Relaxed structures from a DFT study of Mn on Mo's site at the 1/2⟨111⟩ edge dislocation in Mo (Im-3m)

They can include metastable forms and reference structures, such as a clean host or a free molecule. Learned potentials proposed many of the starting structures, and made any amorphous part.

The defect in the dipole's cell (MnMo608, net moment 1.8 μB), relaxed in PBEsol with the first 427 atoms held:
609
Lattice="39.4671 0 0 0.48 30.9928 -2.5555 0 0 7.6665" pbc="T T T"
Mo 0.737 15.525 -1.279
Mo 3.352 15.666 -1.283
Mo 16.553 15.688 -1.271
Mo 5.978 15.79 -1.285
Mo 13.926 15.808 -1.269
Mo 8.623 15.868 -1.281
Mo 11.278 15.875 -1.274
Mo 29.684 19.533 -1.282
Mo 27.104 19.623 -1.289
Mo 32.266 19.604 -1.273
Mo 24.531 19.795 -1.278
Mo 34.839 19.768 -1.281
Mo 37.435 19.928 -1.289
Mo 21.933 19.953 -1.27
Mo 0.596 20.058 -1.292
Mo 19.305 20.083 -1.265
Mo 3.249 20.169 -1.292
Mo 16.651 20.191 -1.264
Mo 5.921 20.255 -1.288
Mo 8.605 20.305 -1.281
Mo 11.294 20.31 -1.274
Mo 13.979 20.27 -1.267
Mo 27.971 24.166 -1.327
Mo 25.057 24.304 -1.307
Mo 22.265 24.427 -1.293
Mo 37.087 24.398 -1.264
Mo 19.516 24.539 -1.283
Mo 39.84 24.508 -1.276
Mo 3.116 24.606 -1.279
Mo 16.776 24.633 -1.279
Mo 5.853 24.684 -1.278
Mo 8.585 24.732 -1.278
Mo 11.314 24.739 -1.277
Mo 14.043 24.704 -1.277
Mo 28.253 28.445 -1.284
Mo 31.094 28.434 -1.273
Mo 33.944 28.545 -1.273
Mo 25.401 28.574 -1.285
Mo 22.545 28.731 -1.287
Mo 36.798 28.696 -1.271
Mo 39.632 28.833 -1.274
Mo 19.711 28.874 -1.284
Mo 2.982 28.958 -1.275
Mo 16.897 29.002 -1.282
Mo 5.782 29.067 -1.276
Mo 8.563 29.141 -1.276
Mo 14.105 29.103 -1.283
Mo 11.332 29.156 -1.281
Mo 31.349 24.154 -1.236
Mo 34.287 24.279 -1.249
Mo 7.921 9.15 -0.061
Mo 0.536 0.027 -0.001
Mo 17.433 0.123 -0.001
Mo 3.369 0.162 -0.002
Mo 6.193 0.287 -0.003
Mo 14.602 0.259 -0.001
Mo 8.998 0.365 -0.001
Mo 11.792 0.355 -0.001
Mo 37.024 4.211 -0.005
Mo 0.342 4.321 -0.009
Mo 3.151 4.448 -0.015
Mo 6.005 4.602 -0.018
Mo 14.806 4.567 0.015
Mo 11.882 4.737 0
Mo 8.942 4.756 -0.001
Mo 36.887 8.604 0.007
Mo 39.581 8.703 0.005
Mo 2.783 8.817 0
Mo 5.402 8.957 -0.021
Mo 10.372 9.237 0.008
Mo 36.768 13.08 0.011
Mo 39.395 13.207 0.009
Mo 2.541 13.349 0.006
Mo 5.145 13.5 0.004
Mo 7.76 13.626 0.002
Mo 13.021 13.609 -0.001
Mo 10.391 13.67 0
Mo 34.056 17.456 -0.006
Mo 36.662 17.604 -0.008
Mo 39.271 17.75 -0.011
Mo 2.426 17.883 -0.013
Mo 18.353 17.864 0.012
Mo 5.066 17.995 -0.012
Mo 15.719 17.981 0.014
Mo 7.724 18.072 -0.007
Mo 10.396 18.096 0.002
Mo 13.065 18.064 0.01
Mo 28.889 21.777 -0.039
Mo 31.322 21.8 0.047
Mo 26.404 21.953 -0.046
Mo 33.816 21.99 0.031
Mo 23.836 22.123 -0.01
Mo 36.407 22.143 0.001
Mo 21.19 22.253 0.002
Mo 39.064 22.264 -0.007
Mo 2.286 22.367 -0.008
Mo 15.813 22.448 0.007
Mo 18.508 22.36 0.006
Mo 4.986 22.452 -0.007
Mo 7.693 22.509 -0.004
Mo 10.401 22.529 0.001
Mo 13.109 22.507 0.004
Mo 30.154 26.221 -0.002
Mo 27.205 26.314 -0.014
Mo 33.105 26.345 0.016
Mo 24.314 26.489 -0.017
Mo 35.979 26.508 0.014
Mo 21.483 26.634 -0.013
Mo 38.8 26.642 0.008
Mo 2.124 26.756 0.004
Mo 18.688 26.756 -0.007
Mo 4.898 26.854 0.002
Mo 7.657 26.924 0.001
Mo 10.407 26.95 0
Mo 13.156 26.926 -0.003
Mo 15.914 26.857 -0.004
Mo 32.944 30.681 0
Mo 35.763 30.797 -0.001
Mo 38.594 30.931 -0.001
Mo 12.836 9.119 0.058
Mo 4.847 6.682 1.25
Mo 7.726 6.818 1.226
Mo 26.007 24.257 1.242
Mo 36.157 2.006 1.274
Mo 38.969 2.127 1.272
Mo 2.33 2.26 1.269
Mo 5.179 2.408 1.269
Mo 8.033 2.543 1.271
Mo 13.721 2.477 1.281
Mo 10.875 2.571 1.279
Mo 36.044 6.367 1.277
Mo 38.785 6.46 1.275
Mo 2.066 6.567 1.267
Mo 14.068 6.742 1.31
Mo 11.056 6.852 1.3
Mo 35.934 10.801 1.29
Mo 38.594 10.906 1.29
Mo 1.764 11.03 1.288
Mo 4.369 11.178 1.281
Mo 6.945 11.353 1.271
Mo 12.107 11.42 1.286
Mo 9.524 11.462 1.274
Mo 35.846 15.293 1.283
Mo 38.463 15.43 1.279
Mo 1.608 15.573 1.275
Mo 4.225 15.71 1.271
Mo 6.857 15.822 1.271
Mo 14.804 15.772 1.287
Mo 9.509 15.879 1.276
Mo 12.163 15.86 1.284
Mo 30.546 19.54 1.279
Mo 27.963 19.579 1.267
Mo 25.39 19.734 1.272
Mo 33.125 19.651 1.282
Mo 35.701 19.825 1.271
Mo 22.803 19.905 1.283
Mo 20.184 20.042 1.288
Mo 38.308 19.973 1.265
Mo 1.477 20.097 1.264
Mo 4.138 20.201 1.263
Mo 14.872 20.248 1.29
Mo 17.538 20.157 1.291
Mo 6.814 20.276 1.27
Mo 9.502 20.311 1.276
Mo 12.19 20.302 1.284
Mo 29.027 24.149 1.255
Mo 32.351 24.185 1.327
Mo 35.228 24.321 1.302
Mo 23.188 24.387 1.257
Mo 38.007 24.436 1.286
Mo 1.288 24.542 1.279
Mo 20.43 24.503 1.27
Mo 4.029 24.635 1.277
Mo 17.689 24.604 1.276
Mo 6.765 24.704 1.276
Mo 9.495 24.739 1.278
Mo 12.223 24.732 1.278
Mo 14.953 24.684 1.278
Mo 29.2 28.429 1.274
Mo 26.354 28.522 1.272
Mo 32.042 28.46 1.282
Mo 34.896 28.595 1.284
Mo 23.495 28.68 1.269
Mo 37.745 28.743 1.284
Mo 20.653 28.828 1.27
Mo 1.106 28.876 1.282
Mo 3.917 28.997 1.28
Mo 17.833 28.961 1.272
Mo 6.712 29.097 1.28
Mo 12.255 29.145 1.275
Mo 15.033 29.074 1.272
Mo 9.486 29.154 1.278
Mo 37.95 4.246 2.55
Mo 1.275 4.361 2.545
Mo 4.096 4.495 2.539
Mo 6.971 4.659 2.537
Mo 6.254 9.014 2.521
Mo 8.748 9.203 2.507
Mo 34.926 17.504 2.549
Mo 37.531 17.654 2.547
Mo 0.676 17.796 2.544
Mo 3.303 17.923 2.542
Mo 5.95 18.025 2.544
Mo 29.695 21.763 2.547
Mo 27.233 21.879 2.495
Mo 24.703 22.072 2.538
Mo 0.491 22.3 2.548
Mo 3.185 22.398 2.547
Mo 5.887 22.475 2.549
Mo 25.269 26.432 2.539
Mo 22.421 26.589 2.541
Mo 19.617 26.718 2.547
Mo 1.48 0.072 2.554
Mo 4.312 0.206 2.554
Mo 15.544 0.216 2.554
Mo 7.13 0.321 2.553
Mo 12.727 0.331 2.556
Mo 9.93 0.373 2.554
Mo 35.176 4.148 2.552
Mo 12.871 4.684 2.567
Mo 9.923 4.78 2.555
Mo 37.787 8.635 2.562
Mo 1.008 8.739 2.56
Mo 3.665 8.86 2.552
Mo 13.665 9.045 2.599
Mo 11.18 9.222 2.593
Mo 37.646 13.12 2.566
Mo 0.801 13.253 2.564
Mo 3.409 13.399 2.561
Mo 6.015 13.547 2.559
Mo 13.892 13.569 2.553
Mo 8.635 13.652 2.557
Mo 11.269 13.661 2.556
Mo 32.312 17.377 2.552
Mo 19.227 17.82 2.566
Mo 16.6 17.945 2.569
Mo 13.952 18.041 2.567
Mo 8.614 18.086 2.55
Mo 11.287 18.092 2.56
Mo 32.148 21.854 2.614
Mo 34.668 22.046 2.574
Mo 22.076 22.214 2.556
Mo 37.289 22.186 2.553
Mo 19.405 22.326 2.561
Mo 16.712 22.421 2.562
Mo 8.596 22.52 2.553
Mo 11.304 22.526 2.557
Mo 14.012 22.491 2.56
Mo 31.135 26.246 2.554
Mo 28.195 26.261 2.554
Mo 34.071 26.401 2.572
Mo 36.924 26.555 2.568
Mo 39.732 26.682 2.562
Mo 3.05 26.791 2.558
Mo 16.837 26.826 2.55
Mo 5.819 26.882 2.557
Mo 8.574 26.938 2.556
Mo 11.323 26.948 2.554
Mo 14.074 26.907 2.552
Mo 33.881 30.716 2.556
Mo 36.706 30.841 2.555
Mo 39.539 30.976 2.555
Mo 34.292 1.935 3.829
Mo 37.092 2.045 3.829
Mo 0.443 2.17 3.827
Mo 3.277 2.308 3.824
Mo 14.674 2.425 3.839
Mo 6.132 2.458 3.825
Mo 8.98 2.568 3.826
Mo 11.822 2.555 3.837
Mo 36.957 6.397 3.832
Mo 0.233 6.494 3.828
Mo 2.987 6.605 3.816
Mo 5.788 6.724 3.801
Mo 8.73 6.847 3.791
Mo 36.823 10.834 3.845
Mo 39.476 10.945 3.845
Mo 2.636 11.076 3.842
Mo 5.231 11.236 3.833
Mo 7.805 11.399 3.826
Mo 12.967 11.376 3.841
Mo 10.387 11.468 3.835
Mo 34.094 15.213 3.839
Mo 36.719 15.337 3.837
Mo 39.334 15.478 3.833
Mo 2.48 15.62 3.828
Mo 15.679 15.732 3.841
Mo 5.101 15.752 3.825
Mo 7.739 15.848 3.828
Mo 13.045 15.837 3.841
Mo 10.394 15.881 3.835
Mo 28.822 19.548 3.825
Mo 31.406 19.565 3.838
Mo 26.245 19.673 3.825
Mo 33.982 19.707 3.835
Mo 23.668 19.852 3.836
Mo 36.566 19.879 3.825
Mo 21.06 19.999 3.843
Mo 39.184 20.016 3.82
Mo 2.362 20.134 3.819
Mo 18.423 20.121 3.846
Mo 5.028 20.23 3.821
Mo 15.762 20.221 3.846
Mo 7.709 20.293 3.827
Mo 10.398 20.313 3.834
Mo 13.085 20.288 3.841
Mo 30.25 24.149 3.846
Mo 26.979 24.205 3.786
Mo 24.119 24.346 3.808
Mo 21.346 24.466 3.824
Mo 38.925 24.473 3.838
Mo 2.202 24.575 3.833
Mo 18.602 24.572 3.83
Mo 4.942 24.661 3.832
Mo 7.675 24.72 3.832
Mo 10.405 24.741 3.833
Mo 13.133 24.72 3.833
Mo 15.864 24.66 3.832
Mo 30.148 28.426 3.835
Mo 27.305 28.478 3.828
Mo 32.991 28.498 3.837
Mo 24.448 28.627 3.825
Mo 35.848 28.646 3.84
Mo 21.598 28.781 3.825
Mo 38.689 28.789 3.839
Mo 2.045 28.918 3.836
Mo 18.771 28.919 3.827
Mo 4.851 29.034 3.835
Mo 15.964 29.04 3.828
Mo 7.638 29.122 3.835
Mo 13.179 29.128 3.829
Mo 10.409 29.159 3.832
Mo 12.106 6.833 3.881
Mo 33.33 24.232 3.87
Mo 36.161 24.359 3.853
Mo 2.425 0.117 5.11
Mo 5.254 0.248 5.109
Mo 16.488 0.17 5.109
Mo 8.065 0.348 5.109
Mo 13.663 0.298 5.111
Mo 10.86 0.369 5.109
Mo 36.099 4.179 5.106
Mo 38.878 4.283 5.103
Mo 2.211 4.403 5.099
Mo 5.047 4.546 5.093
Mo 13.843 4.626 5.127
Mo 7.948 4.712 5.099
Mo 10.895 4.772 5.108
Mo 38.685 8.668 5.117
Mo 1.898 8.776 5.114
Mo 4.54 8.907 5.101
Mo 7.095 9.082 5.061
Mo 9.574 9.234 5.087
Mo 35.888 13.042 5.121
Mo 38.521 13.163 5.121
Mo 1.672 13.3 5.119
Mo 4.277 13.45 5.115
Mo 14.762 13.523 5.107
Mo 6.886 13.59 5.114
Mo 12.146 13.64 5.111
Mo 9.513 13.667 5.112
Mo 33.185 17.413 5.106
Mo 35.794 17.554 5.105
Mo 38.4 17.703 5.101
Mo 1.55 17.84 5.099
Mo 17.478 17.906 5.124
Mo 4.184 17.96 5.098
Mo 14.837 18.013 5.123
Mo 6.836 18.051 5.101
Mo 9.504 18.094 5.109
Mo 12.177 18.081 5.118
Mo 28.059 21.819 5.053
Mo 30.495 21.768 5.135
Mo 25.558 22.018 5.081
Mo 35.532 22.096 5.119
Mo 22.958 22.17 5.108
Mo 38.174 22.226 5.106
Mo 1.388 22.334 5.103
Mo 20.299 22.291 5.116
Mo 4.085 22.426 5.103
Mo 17.611 22.392 5.118
Mo 6.79 22.494 5.105
Mo 9.499 22.527 5.11
Mo 12.207 22.519 5.113
Mo 14.913 22.471 5.117
Mo 29.181 26.228 5.112
Mo 32.129 26.291 5.121
Mo 26.233 26.372 5.093
Mo 23.365 26.541 5.095
Mo 35.029 26.457 5.126
Mo 37.864 26.6 5.121
Mo 1.196 26.72 5.116
Mo 20.548 26.677 5.101
Mo 3.974 26.824 5.113
Mo 17.761 26.792 5.105
Mo 6.739 26.905 5.112
Mo 9.491 26.947 5.111
Mo 12.239 26.94 5.108
Mo 14.993 26.884 5.107
Mo 32.009 30.654 5.112
Mo 34.821 30.755 5.111
Mo 37.65 30.886 5.111
Mo 12.011 9.179 5.168
Mo 32.975 21.922 5.159
Mo 6.746 6.771 6.35
Mo 35.223 1.969 6.385
Mo 38.03 2.085 6.383
Mo 1.385 2.214 6.382
Mo 4.227 2.357 6.38
Mo 15.628 2.372 6.396
Mo 7.084 2.505 6.384
Mo 12.77 2.521 6.391
Mo 9.927 2.575 6.386
Mo 37.871 6.428 6.387
Mo 1.149 6.53 6.381
Mo 3.913 6.644 6.367
Mo 13.098 6.794 6.433
Mo 9.837 6.851 6.375
Mo 37.71 10.868 6.401
Mo 0.888 10.987 6.401
Mo 3.505 11.125 6.396
Mo 6.089 11.297 6.385
Mo 13.826 11.325 6.396
Mo 8.665 11.438 6.381
Mo 11.248 11.452 6.396
Mo 34.971 15.251 6.394
Mo 37.592 15.383 6.391
Mo 19.167 15.546 -1.276
Mo 25.998 4.1 0.002
Mo 28.743 4.062 -0.003
Mo 31.496 4.065 -0.002
Mo 34.253 4.121 -0.003
Mo 23.24 4.177 0.004
Mo 20.463 4.286 0.006
Mo 17.657 4.412 0.012
Mo 26.056 8.509 -0.012
Mo 28.756 8.474 0.003
Mo 31.471 8.481 0.002
Mo 34.183 8.527 0.006
Mo 23.38 8.579 -0.037
Mo 20.676 8.673 -0.01
Mo 18 8.785 -0.004
Mo 15.369 8.926 0.015
Mo 28.778 12.9 -0.009
Mo 31.455 12.913 0.004
Mo 26.118 12.951 -0.014
Mo 34.12 12.976 0.009
Mo 23.473 13.053 -0.014
Mo 20.848 13.175 -0.012
Mo 18.235 13.318 -0.009
Mo 15.632 13.473 -0.004
Mo 28.802 17.338 -0.002
Mo 31.436 17.349 -0.004
Mo 26.179 17.429 0
Mo 23.574 17.575 0.003
Mo 20.97 17.726 0.008
Mo 30.144 30.629 -0.001
Mo 27.348 30.67 -0.002
Mo 24.531 30.784 -0.001
Mo 21.698 30.925 -0.001
Mo 30.585 1.849 1.275
Mo 25.041 1.93 1.281
Mo 27.818 1.858 1.279
Mo 33.361 1.906 1.274
Mo 22.244 2.041 1.281
Mo 19.425 2.172 1.284
Mo 16.581 2.32 1.284
Mo 25.121 6.324 1.277
Mo 27.844 6.274 1.278
Mo 30.573 6.264 1.278
Mo 33.306 6.298 1.278
Mo 22.392 6.401 1.277
Mo 19.649 6.498 1.281
Mo 16.889 6.613 1.295
Mo 25.2 10.745 1.264
Mo 27.875 10.694 1.272
Mo 30.566 10.688 1.278
Mo 33.255 10.724 1.285
Mo 22.539 10.838 1.261
Mo 19.892 10.954 1.263
Mo 17.271 11.092 1.269
Mo 14.682 11.264 1.28
Mo 27.908 15.137 1.27
Mo 30.561 15.12 1.276
Mo 25.268 15.223 1.267
Mo 33.213 15.179 1.283
Mo 22.647 15.353 1.271
Mo 20.037 15.497 1.277
Mo 17.426 15.642 1.284
Mo 21.577 8.639 2.542
Mo 18.888 8.745 2.55
Mo 27.005 12.933 2.543
Mo 24.354 13.012 2.541
Mo 21.724 13.127 2.544
Mo 19.105 13.269 2.545
Mo 18.38 0.076 2.554
Mo 26.916 4.077 2.556
Mo 29.662 4.055 2.555
Mo 32.414 4.079 2.553
Mo 24.163 4.15 2.559
Mo 21.396 4.252 2.564
Mo 18.596 4.366 2.565
Mo 15.764 4.511 2.57
Mo 26.944 8.494 2.579
Mo 29.663 8.472 2.556
Mo 32.376 8.492 2.559
Mo 35.086 8.55 2.562
Mo 24.265 8.553 2.554
Mo 16.238 8.875 2.561
Mo 29.672 12.901 2.553
Mo 32.345 12.928 2.562
Mo 35.005 13.007 2.566
Mo 16.499 13.421 2.551
Mo 29.68 17.33 2.553
Mo 27.051 17.388 2.554
Mo 24.441 17.523 2.558
Mo 21.839 17.677 2.562
Mo 28.281 30.646 2.554
Mo 31.075 30.637 2.555
Mo 25.473 30.742 2.554
Mo 22.643 30.878 2.555
Mo 28.74 1.847 3.834
Mo 25.969 1.901 3.837
Mo 31.509 1.862 3.83
Mo 23.179 2 3.837
Mo 20.367 2.127 3.838
Mo 17.532 2.269 3.84
Mo 26.026 6.308 3.836
Mo 28.752 6.266 3.834
Mo 31.483 6.271 3.834
Mo 34.218 6.318 3.833
Mo 23.321 6.391 3.845
Mo 20.566 6.464 3.835
Mo 17.813 6.573 3.845
Mo 26.088 10.718 3.825
Mo 28.77 10.686 3.83
Mo 31.462 10.694 3.837
Mo 34.15 10.746 3.843
Mo 23.438 10.785 3.828
Mo 20.773 10.913 3.818
Mo 18.141 11.044 3.822
Mo 15.541 11.203 3.831
Mo 28.792 15.122 3.827
Mo 31.447 15.132 3.834
Mo 26.145 15.187 3.823
Mo 23.519 15.307 3.825
Mo 20.906 15.449 3.83
Mo 18.297 15.594 3.837
Mo 15.019 6.695 3.859
Mo 19.326 0.029 5.11
Mo 25.081 4.125 5.113
Mo 27.831 4.066 5.112
Mo 30.579 4.057 5.109
Mo 33.333 4.098 5.108
Mo 22.318 4.213 5.115
Mo 19.531 4.325 5.119
Mo 16.712 4.459 5.125
Mn 25.16 8.53 5.105
Mo 27.852 8.481 5.11
Mo 30.571 8.474 5.113
Mo 33.28 8.507 5.116
Mo 22.477 8.607 5.099
Mo 35.986 8.576 5.118
Mo 19.778 8.708 5.102
Mo 17.117 8.829 5.111
Mo 14.514 8.981 5.138
Mo 27.891 12.913 5.102
Mo 30.564 12.904 5.112
Mo 33.234 12.949 5.119
Mo 25.235 12.978 5.097
Mo 22.597 13.088 5.096
Mo 19.975 13.222 5.1
Mo 17.367 13.369 5.104
Mo 30.558 17.333 5.108
Mo 27.925 17.357 5.109
Mo 25.309 17.473 5.113
Mo 22.707 17.626 5.116
Mo 20.1 17.773 5.12
Mo 29.213 30.633 5.111
Mo 26.411 30.703 5.109
Mo 23.587 30.83 5.111
Mo 20.752 30.973 5.11
Mo 29.663 1.844 6.388
Mo 26.894 1.875 6.391
Mo 32.434 1.881 6.385
Mo 24.112 1.965 6.392
Mo 21.307 2.083 6.393
Mo 18.479 2.22 6.395
Mo 26.921 6.303 6.376
Mo 29.662 6.263 6.388
Mo 32.395 6.282 6.389
Mo 35.13 6.341 6.389
Mo 21.481 6.432 6.388
Mo 24.216 6.351 6.385
Mo 18.734 6.535 6.395
Mo 15.958 6.653 6.411
Mo 26.966 10.687 6.367
Mo 29.667 10.684 6.387
Mo 32.36 10.707 6.394
Mo 24.313 10.767 6.37
Mo 35.043 10.772 6.4
Mo 21.657 10.873 6.372
Mo 19.016 10.997 6.376
Mo 16.404 11.145 6.383
Mo 29.677 15.116 6.385
Mo 27.025 15.159 6.379
Mo 32.331 15.152 6.392
Mo 24.393 15.262 6.379
Mo 21.777 15.4 6.384

The defect in the perfect supercell (MnMo215, net moment 2.2 μB), relaxed in PBEsol with the first 40 atoms held:
216
Lattice="21.6841 0 0 10.8421 19.9182 3.8332 0 0 7.6665" pbc="T T T"
Mo 13.553 0 0
Mo 14.456 0 2.556
Mo 14.456 8.853 2.556
Mo 9.035 13.279 2.556
Mo 11.746 13.279 2.556
Mo 14.456 13.279 2.556
Mo 17.167 13.279 2.556
Mo 13.553 2.213 3.833
Mo 13.553 6.639 3.833
Mo 13.553 11.066 3.833
Mo 21.684 15.492 3.833
Mo 24.395 15.492 3.833
Mo 27.105 15.492 3.833
Mo 12.649 0 5.111
Mo 12.649 8.853 5.111
Mo 9.939 13.279 5.111
Mo 12.649 13.279 5.111
Mo 15.36 13.279 5.111
Mo 18.07 13.279 5.111
Mo 23.491 17.705 5.111
Mo 26.202 17.705 5.111
Mo 11.746 11.066 6.389
Mo 14.456 11.066 6.389
Mo 19.877 15.492 6.389
Mo 22.588 15.492 6.389
Mo 25.298 15.492 6.389
Mo 28.009 15.492 6.389
Mo 13.553 8.853 7.667
Mo 10.842 13.279 7.667
Mo 13.553 13.279 7.667
Mo 16.263 13.279 7.667
Mo 24.395 17.705 7.667
Mo 12.649 11.066 8.944
Mo 15.36 11.066 8.944
Mo 20.781 15.492 8.944
Mo 23.491 15.492 8.944
Mo 26.202 15.492 8.944
Mo 28.912 15.492 8.944
Mo 22.588 17.705 10.222
Mo 25.298 17.705 10.222
Mo 5.417 0.006 0.001
Mo 10.841 0.001 0
Mo 16.265 0.001 0
Mo 18.977 0.003 0
Mo 1.81 2.22 1.277
Mo 4.496 2.239 1.266
Mo 7.222 2.215 1.279
Mo 9.935 2.214 1.278
Mo 12.649 2.213 1.278
Mo 15.36 2.213 1.277
Mo 18.075 2.215 1.276
Mo 20.787 2.218 1.276
Mo 7.223 6.637 1.279
Mo 9.936 6.638 1.278
Mo 12.649 6.639 1.278
Mo 15.36 6.639 1.277
Mo 22.607 4.425 2.525
Mo 0.904 0.003 2.557
Mo 3.614 0.007 2.556
Mo 6.317 0.009 2.553
Mo 9.032 0.001 2.557
Mo 11.744 0.001 2.555
Mo 17.169 0.001 2.555
Mo 19.881 0.004 2.555
Mo 3.609 4.427 2.553
Mo 6.312 4.427 2.56
Mo 9.03 4.426 2.556
Mo 11.744 4.426 2.557
Mo 14.457 4.426 2.555
Mo 17.17 4.426 2.554
Mo 19.884 4.427 2.554
Mo 6.317 8.844 2.553
Mo 19.881 8.849 2.554
Mo 25.296 8.845 2.555
Mo 9.033 8.851 2.556
Mo 11.745 8.852 2.555
Mo 17.169 8.851 2.555
Mo 22.589 8.85 2.556
Mo 19.877 13.278 2.555
Mo 22.588 13.277 2.556
Mo 25.298 13.278 2.555
Mo 28.008 13.277 2.556
Mo 2.71 2.22 3.834
Mo 5.415 2.217 3.835
Mo 8.127 2.216 3.834
Mo 10.84 2.214 3.834
Mo 16.265 2.214 3.833
Mo 18.978 2.215 3.833
Mo 21.689 2.218 3.833
Mo 5.415 6.635 3.833
Mo 8.127 6.638 3.834
Mo 10.84 6.639 3.834
Mo 16.265 6.639 3.832
Mo 18.978 6.637 3.832
Mo 21.69 6.636 3.831
Mo 24.395 6.633 3.832
Mo 8.13 11.064 3.832
Mo 10.841 11.065 3.833
Mo 16.264 11.065 3.833
Mo 18.976 11.064 3.834
Mo 21.685 11.063 3.834
Mo 24.395 11.062 3.833
Mo 27.104 11.063 3.833
Mo 10.843 15.494 3.834
Mo 13.553 15.494 3.834
Mo 16.263 15.493 3.833
Mo 18.973 15.493 3.833
Mo 29.817 15.493 3.833
Mo 1.809 0.007 5.111
Mo 4.517 0.003 5.111
Mo 7.224 0.004 5.112
Mo 9.937 0.002 5.111
Mo 15.361 0.001 5.111
Mo 18.073 0.002 5.11
Mo 20.788 0.009 5.114
Mo 4.498 4.427 5.141
Mo 7.221 4.426 5.112
Mo 9.935 4.426 5.113
Mo 12.648 4.426 5.111
Mo 15.361 4.426 5.11
Mo 18.075 4.427 5.11
Mo 20.793 4.426 5.106
Mo 23.496 4.426 5.113
Mo 7.224 8.849 5.111
Mo 20.788 8.844 5.113
Mo 23.491 8.846 5.11
Mo 9.937 8.851 5.112
Mo 15.361 8.852 5.112
Mo 18.073 8.852 5.11
Mo 26.201 8.85 5.11
Mo 7.228 13.278 5.111
Mo 20.781 13.277 5.111
Mo 23.492 13.278 5.111
Mo 26.201 13.277 5.11
Mo 9.94 17.708 5.112
Mo 12.65 17.71 5.111
Mo 15.359 17.708 5.11
Mo 18.069 17.708 5.111
Mo 20.779 17.706 5.111
Mo 28.913 17.706 5.112
Mo 3.61 2.223 6.391
Mo 6.317 2.218 6.391
Mo 9.03 2.215 6.39
Mo 11.745 2.214 6.389
Mo 14.456 2.213 6.388
Mo 17.17 2.214 6.388
Mo 19.882 2.216 6.387
Mo 22.608 2.239 6.402
Mo 3.61 6.633 6.389
Mo 6.318 6.635 6.391
Mo 9.03 6.638 6.39
Mo 11.745 6.639 6.389
Mo 14.456 6.639 6.388
Mo 17.17 6.638 6.388
Mo 19.883 6.638 6.387
Mo 22.609 6.614 6.4
Mo 6.323 11.063 6.388
Mo 9.034 11.064 6.388
Mo 17.168 11.065 6.389
Mo 19.878 11.063 6.389
Mo 22.589 11.063 6.389
Mo 25.297 11.061 6.388
Mo 9.036 15.493 6.389
Mo 11.746 15.493 6.39
Mo 14.455 15.493 6.389
Mo 17.166 15.494 6.389
Mo 0.003 0.005 7.666
Mo 2.711 0.009 7.667
Mo 8.128 0.003 7.666
Mn 2.711 4.426 7.668
Mo 5.411 4.426 7.669
Mo 8.129 4.426 7.669
Mo 10.84 4.427 7.667
Mo 13.553 4.426 7.666
Mo 16.265 4.426 7.666
Mo 18.977 4.427 7.664
Mo 21.694 4.427 7.663
Mo 5.418 8.848 7.667
Mo 18.977 8.85 7.667
Mo 21.688 8.847 7.665
Mo 24.395 8.844 7.666
Mo 8.128 8.85 7.666
Mo 10.841 8.851 7.667
Mo 16.264 8.852 7.666
Mo 8.131 13.278 7.666
Mo 18.974 13.278 7.666
Mo 21.685 13.278 7.666
Mo 24.395 13.277 7.666
Mo 27.104 13.277 7.666
Mo 10.844 17.708 7.667
Mo 13.553 17.709 7.667
Mo 16.262 17.708 7.666
Mo 18.971 17.707 7.666
Mo 21.683 17.706 7.666
Mo 27.106 17.706 7.667
Mo 29.818 17.707 7.667
Mo 4.497 6.614 8.931
Mo 18.075 6.638 8.943
Mo 20.788 6.635 8.942
Mo 23.495 6.63 8.941
Mo 7.227 11.064 8.944
Mo 9.937 11.065 8.944
Mo 18.071 11.064 8.945
Mo 20.782 11.063 8.944
Mo 23.492 11.061 8.944
Mo 26.201 11.063 8.944
Mo 9.939 15.493 8.944
Mo 12.65 15.493 8.945
Mo 15.36 15.494 8.944
Mo 18.07 15.493 8.944
Mo 11.747 17.708 10.223
Mo 14.456 17.71 10.222
Mo 17.165 17.708 10.222
Mo 19.876 17.707 10.221
Mo 28.01 17.706 10.222
Mo 30.721 17.707 10.222
